Relaxed structures from a DFT study of the gas-phase reaction SiCl3(CH2CH2CH3) + Si(OCH3)(OSiH3)3 → Si(OSiH3)3(OSiCl2(CH2CH2CH3)) + CH3Cl; second reactant: a molecular model of a methoxy group, surface modeled: silica

They can include metastable forms and fragments. Learned potentials proposed many of the starting structures.

The reactants' complex (4 C, 3 Cl, 19 H, 4 O and 5 Si atoms, singlet), relaxed in ωB97X-D3(BJ):
35
pbc="F F F"
C 3.595 0.79 -1.455
H 4.581 0.385 -1.179
H 2.947 -0.056 -1.735
H 3.726 1.423 -2.348
C 2.978 1.582 -0.303
H 2.872 0.921 0.573
H 3.659 2.392 0.008
C 1.609 2.173 -0.666
H 0.942 1.401 -1.081
H 1.706 2.962 -1.433
Si 0.719 2.894 0.771
Cl 1.816 4.382 1.635
Cl 0.396 1.484 2.217
Cl -1.082 3.687 0.248
C -2.409 0.856 -1.496
H -2.213 1.794 -2.036
H -2.793 0.106 -2.207
H -3.172 1.052 -0.725
O -1.192 0.423 -0.905
Si -1.019 -1.042 -0.227
O 0.556 -1.217 0.091
Si 1.453 -1.963 1.249
H 2.824 -1.404 1.203
H 1.504 -3.422 0.971
H 0.86 -1.744 2.59
O -1.533 -2.191 -1.255
Si -2.354 -3.601 -1.049
H -3.769 -3.322 -0.695
H -1.728 -4.407 0.031
H -2.3 -4.348 -2.328
O -1.894 -1.205 1.131
Si -2.643 -0.372 2.333
H -2.878 1.032 1.916
H -1.816 -0.409 3.562
H -3.945 -1.036 2.595
